Relaxed structures: amorphous Co69P16Fe15

A learned potential made each cell by melting and quenching, and DFT then relaxed it at 0 K.

A cell of the glass, with its volume free (Co68Fe15P16), relaxed in r2SCAN:
99
Lattice="10.3321 0 0 0 10.3321 0 0 0 10.3321" pbc="T T T"
P 4.052 2.912 0.066
Co 6.671 7.48 0.071
Fe 1.472 8.211 0.139
Co 9.947 9.714 0.108
Co 0.411 5.967 0.305
Co 7.567 9.707 0.431
Co 9.214 3.949 0.548
Co 5.365 1.169 0.591
Fe 1.668 3.829 0.599
Fe 4.052 7.439 0.569
Fe 3.416 9.919 0.56
Co 0.176 1.832 0.771
Co 7.921 1.714 1.033
Co 6.331 3.567 0.956
Co 8.356 6.095 0.996
Co 2.846 1.698 1.418
Fe 5.534 8.962 1.59
Co 1.265 10.323 1.683
Co 5.819 5.874 1.772
Co 9.143 8.256 1.773
Fe 2.668 5.861 1.876
Co 3.857 3.89 2.056
Co 9.301 0.226 2.23
P 0.705 7.141 2.216
Co 2.677 8.505 2.319
P 9.688 2.897 2.495
P 5.934 1.836 2.573
Co 8.123 4.602 2.723
Co 0.386 4.996 2.685
Co 4.398 0.211 2.811
Co 7.149 7.738 2.837
Co 7.031 10.293 2.925
Co 1.537 2.731 3
Co 4.528 7.385 3.175
Co 5.909 3.753 3.441
Co 7.934 2.229 3.588
Co 0.648 8.932 3.58
Co 2.299 0.458 3.675
P 4.332 5.304 3.659
Co 9.105 6.706 3.738
Co 3.87 2.38 3.93
Co 10.301 1.118 4.103
Co 6.619 5.928 4.201
Fe 2.017 6.823 4.216
P 5.629 8.964 4.161
Co 8.758 9.201 4.223
Co 9.834 3.554 4.632
Fe 2.385 4.274 4.614
Co 3.213 8.899 4.737
P 7.584 4.025 4.865
P 0.468 5.428 5.141
P 8.405 0.968 5.242
Fe 4.437 0.482 5.304
Co 1.849 1.981 5.389
Fe 6.06 2.286 5.54
Co 4.144 6.748 5.521
Co 4.72 4.326 5.614
Fe 0.165 7.65 5.733
Co 7.505 7.777 5.678
Co 1.025 9.916 5.682
Co 6.705 10.015 5.721
Co 8.766 5.551 6.043
P 6.127 6.104 6.269
Co 9.048 9.671 6.641
Co 10.134 1.564 6.683
Co 3.799 2.506 6.657
Co 0.804 3.878 6.747
Co 2.391 7.935 6.691
Co 2.535 5.567 6.797
Co 4.913 8.602 6.944
Co 2.886 0.018 6.994
Co 6.997 4.179 7.093
Co 7.6 1.507 7.24
P 9.011 3.349 7.351
P 9.061 7.525 7.436
Co 5.376 0.629 7.512
P 1.806 1.892 7.741
Co 4.773 5.321 7.828
Co 7.105 6.738 8.046
Fe 0.569 9.404 8.046
Fe 7.346 9.198 8.199
Co 0.773 7.107 8.347
Fe 5.466 2.998 8.477
Co 2.891 3.7 8.612
P 1.116 4.971 8.74
Co 9.154 5.248 8.727
Co 3.052 8.82 8.783
P 5.001 7.31 8.85
Fe 9.193 0.896 8.968
Co 3.684 1.203 9.02
Co 0.21 2.945 8.955
Co 7.876 3.023 9.231
Co 2.877 6.297 9.187
P 6.816 1.018 9.322
Co 5.299 9.485 9.456
Co 1.481 0.573 9.575
Co 6.86 5.121 9.678
Co 9.024 7.709 9.657
Co 4.525 5.022 10.239

A cell of the glass, with its volume free (Co70Fe15P16), relaxed in r2SCAN:
101
Lattice="10.3896 0 0 0 10.3896 0 0 0 10.3896" pbc="T T T"
Co 3.386 10.223 0
P 2.047 1.507 0.09
Co 0.989 8.769 0.103
Fe 6.418 2.923 0.244
Co 9.509 7.081 0.248
Co 7.954 0.938 0.423
Co 7.765 5.052 0.483
Co 5.646 0.441 0.593
P 3.012 8.158 0.629
Co 0.032 0.714 0.905
Co 9.023 2.979 0.906
Fe 3.901 2.407 1.13
Fe 1.392 6.422 1.204
P 6.423 6.776 1.203
Co 7.489 8.839 1.151
Co 5.318 4.812 1.309
Co 1.15 2.993 1.407
Co 2.991 4.647 1.511
Co 9.854 5.056 1.678
Co 4.181 6.827 1.932
Fe 9.954 8.502 2.1
Co 4.263 9.335 2.204
Co 2.404 0.64 2.264
Co 7.175 1.931 2.448
Co 8.333 6.745 2.464
Co 1.997 8.367 2.663
P 6.442 10.089 2.7
Co 8.63 0.056 2.798
P 5.413 3.3 2.784
Co 7.462 4.319 2.764
P 0.412 0.316 3.024
Co 4.723 1.21 3.014
Co 9.865 2.374 2.984
P 1.01 4.447 3.115
Co 6.18 7.836 3.118
Co 2.473 2.845 3.531
Co 0.308 6.747 3.497
Co 2.709 5.695 3.647
Co 5.319 5.385 3.885
P 4.034 7.628 4.024
Co 9.384 4.929 4.071
P 8.241 2.829 4.431
Co 0.294 9.089 4.396
Co 2.943 9.756 4.387
Co 7.592 6.309 4.645
Fe 7.959 8.81 4.576
Co 5.263 9.74 4.623
Co 6.952 0.965 4.75
P 3.808 4.043 4.843
Fe 1.527 1.047 4.92
Co 9.392 0.804 5.01
Co 1.987 7.569 5.028
Co 4.029 1.676 5.125
Fe 10.363 3.064 5.28
Fe 6.18 3.386 5.309
Co 5.734 7.441 5.446
Fe 1.126 5.292 5.596
Co 9.825 7.07 5.781
Co 3.795 6.004 5.969
Co 2.093 3.023 6.128
Fe 8.718 4.825 6.33
P 9.674 9.364 6.29
Co 3.809 8.648 6.431
Co 6.203 5.445 6.588
P 6.095 9.298 6.617
Co 5.636 1.245 6.728
Co 8.212 2.349 6.731
Co 1.471 9.405 6.678
Co 7.919 10.383 6.888
Co 4.22 3.391 6.974
Co 7.699 7.644 7.007
Co 3.015 0.715 7.089
Co 0.334 1.415 7.089
P 2.19 7.114 7.136
Co 0.131 3.778 7.582
Co 2.287 4.922 7.758
P 4.426 5.361 7.979
P 9.573 6.452 7.99
Fe 5.357 7.51 7.991
Fe 6.259 3.489 8.07
Co 9.766 8.603 8.329
Co 2.225 2.579 8.428
Co 7.799 5.284 8.393
Fe 4.832 9.878 8.47
Co 6.785 1.317 8.735
Co 2.764 8.601 8.71
Co 9.194 0.738 8.814
Co 1.26 0.139 8.88
Fe 4.445 1.745 9.023
Co 8.435 3.064 8.988
Co 1.101 6.725 9.12
Fe 7.143 9.436 9.058
Co 7.494 7.271 9.522
Co 0.186 2.456 9.578
Co 5.789 5.709 9.594
Co 4.067 3.934 9.655
Co 9.86 4.883 9.658
Co 3.425 6.295 9.872
Co 1.686 4.426 9.987
Co 5.197 8.281 10.325
P 9.234 9.421 10.327

A cell of the glass, with its volume free (Co68Fe15P16), relaxed in r2SCAN:
99
Lattice="10.3184 0 0 0 10.3184 0 0 0 10.3184" pbc="T T T"
Co 4.817 4.81 0.04
Co 2.495 6.18 0.024
Co 0.969 9.961 0.333
Co 0.646 7.542 0.448
Co 9.735 3.201 0.497
Co 6.358 3.075 0.634
Co 3.059 8.719 0.796
Co 6.428 6.435 0.944
Co 9.243 9.221 0.961
Co 5.562 8.667 1.11
Co 4.766 0.49 1.293
Co 7.4 0.502 1.395
Co 0.621 5.118 1.48
Fe 3.938 2.714 1.632
Co 8.301 4.982 1.589
Co 4.175 6.693 1.616
Co 9.946 1.126 1.699
P 1.297 2.946 1.819
P 8.099 2.724 1.928
Co 2.273 0.815 2.075
Co 2.945 4.734 2.107
Co 7.513 8.247 2.17
Co 5.578 4.783 2.387
Fe 1.963 7.034 2.39
Co 9.732 7.057 2.554
Co 0.926 9.227 2.615
Co 6.002 2.109 2.769
Co 3.578 9.014 2.962
Co 9.89 3.387 3.137
Co 5.451 7.582 3.337
Co 9.007 9.618 3.258
Co 7.421 6.29 3.374
Co 6.14 9.895 3.408
Fe 4.171 0.969 3.654
Co 8.137 1.369 3.651
Co 2.203 2.756 3.825
Co 0.367 1.186 3.921
Co 7.423 3.825 3.969
Co 1.254 5.245 3.954
P 9.231 5.28 4.023
Co 3.589 6.059 4.021
Fe 4.497 3.499 4.094
Co 1.205 7.757 4.492
P 5.782 5.447 4.573
Co 2.241 10.166 4.566
Co 8.789 7.754 4.767
Fe 3.738 8.249 5.126
Co 6.199 1.88 5.188
Co 10.033 9.77 5.437
Fe 7.571 10.109 5.384
Co 0.552 3.371 5.504
Fe 6.37 7.824 5.492
Co 3.521 1.904 5.698
Fe 8.962 2.008 5.71
Co 2.888 4.309 5.695
Co 7.644 5.703 5.843
Co 5.053 10.166 5.844
Fe 10.21 5.827 5.899
Fe 1.226 1.168 6.216
Co 2.368 6.587 6.223
P 7.313 3.53 6.289
Co 4.724 6.145 6.324
Co 5.114 3.788 6.521
P 10.241 7.842 6.581
Co 1.821 8.933 6.683
P 1.238 4.669 7.181
Co 8.31 8.76 7.183
P 5.008 1.759 7.339
P 9.351 0.414 7.367
Co 9.086 4.25 7.368
Co 4.211 8.158 7.429
Co 3.332 0.292 7.623
P 6.163 9.082 7.554
Fe 7.072 0.726 7.702
Fe 2.549 2.741 7.757
Co 0.12 2.425 7.979
Co 8.878 6.523 8.032
Co 6.623 7.007 8.009
Co 3.271 5.362 8.205
P 5.536 5.142 8.28
Co 0.978 6.692 8.255
Co 1.104 0.324 8.442
Co 6.402 3.046 8.475
Fe 2.435 8.414 8.923
Fe 9.991 8.729 8.911
P 8.466 3.003 9.065
Co 1.019 4.379 9.282
Co 4.891 9.709 9.322
Co 4.296 1.985 9.534
Co 7.496 5.034 9.502
Co 4.654 7.215 9.634
Co 7.403 9.283 9.636
Fe 9.256 0.89 9.702
P 6.347 1.075 9.869
P 3.017 3.792 9.86
P 2.973 0.336 9.991
P 9.722 5.603 10.042
Co 1.669 2.088 10.153
Co 8.334 7.262 10.303

A cell of the glass, with its volume free (Co70Fe15P16), relaxed in r2SCAN:
101
Lattice="10.3785 0 0 0 10.3785 0 0 0 10.3785" pbc="T T T"
P 6.665 6.852 0.125
Co 6.787 2.792 0.269
Co 5.257 4.904 0.289
Fe 2.387 9.143 0.457
Co 6.07 0.38 0.593
Co 1.385 6.614 0.601
P 3.614 6.802 0.558
Co 0.128 2.061 0.697
P 2.392 2.682 0.686
Co 7.959 5.323 0.89
Co 5.182 8.274 1.059
P 8.08 9.221 1.128
Co 2.883 4.726 1.202
Co 9.336 7.435 1.198
Co 4.581 2.74 1.263
Co 10.289 9.855 1.299
Fe 0.201 4.617 1.541
Co 8.272 0.969 1.71
Fe 8.611 3.208 2.031
Fe 1.947 0.694 2.064
Co 4.344 10.26 2.066
P 0.75 7.924 2.236
Co 6.247 4.255 2.404
Co 4.62 6.231 2.458
Fe 7.074 7.191 2.469
Co 2.932 8.113 2.494
Co 6.318 1.855 2.565
Co 1.63 3.208 2.752
Co 6.666 9.599 2.811
Co 10.134 1.395 3.062
P 8.383 5.424 3.091
Co 3.722 1.84 3.22
Co 1.809 5.809 3.207
Fe 3.913 4.116 3.325
Fe 8.937 9.342 3.476
Co 0.974 9.513 3.69
Co 10.25 4.296 3.898
Co 4.971 8.221 3.897
Fe 9.917 7.004 3.985
Co 3.231 9.961 4.123
Co 7.91 3.464 4.205
Co 5.322 0.582 4.257
Fe 7.931 1.142 4.308
Co 1.673 1.582 4.406
Fe 6.126 5.547 4.447
Co 5.671 2.883 4.536
P 3.655 6.14 4.472
Co 7.498 7.547 4.826
Co 2.323 7.744 4.992
Co 1.989 3.878 5.176
P 6.492 9.449 5.166
Co 10.144 0.629 5.313
Co 8.578 5.425 5.438
P 10.334 8.794 5.531
Co 3.667 1.841 5.616
Co 4.34 4.439 5.715
Co 0.611 5.773 5.774
Co 9.695 3.139 5.911
Fe 4.965 7.058 6.137
Fe 2.031 10.092 6.104
Co 8.359 9.554 6.162
Co 4.587 9.804 6.288
Co 6.526 1.143 6.362
Co 6.933 3.964 6.36
P 8.685 1.311 6.818
Co 1.401 1.848 6.776
Co 9.26 7.251 6.751
Co 2.804 5.98 6.926
P 5.188 2.754 7.073
Co 7.035 6.225 7.069
Co 1.227 8.027 7.14
P 0.893 4.048 7.329
P 3.447 8.287 7.256
Fe 6.39 8.564 7.369
Co 2.993 3.522 7.543
Co 10.161 10.222 7.728
Co 3.718 1.075 7.817
Co 9.098 4.747 7.769
Co 5.045 4.966 7.846
Fe 7.458 2.657 8.28
Co 0.725 6.086 8.329
P 8.551 8.905 8.292
Co 9.99 2.321 8.375
Co 2.128 9.885 8.537
Co 5.964 0.797 8.699
Co 6.987 4.837 9.048
Co 5.116 7.031 8.96
Co 1.901 1.89 9.122
Co 8.377 6.904 9.12
Co 2.584 7.521 9.067
Co 4.479 9.348 9.124
Co 4.7 2.955 9.259
Co 3.161 5.211 9.257
Co 0.244 8.33 9.442
P 0.488 0.292 9.736
Co 1.052 4.065 9.689
Co 6.88 8.93 9.676
Fe 8.396 0.761 9.757
Co 8.948 3.569 10.024
P 9.885 5.808 10.102
Co 3.717 0.831 10.317
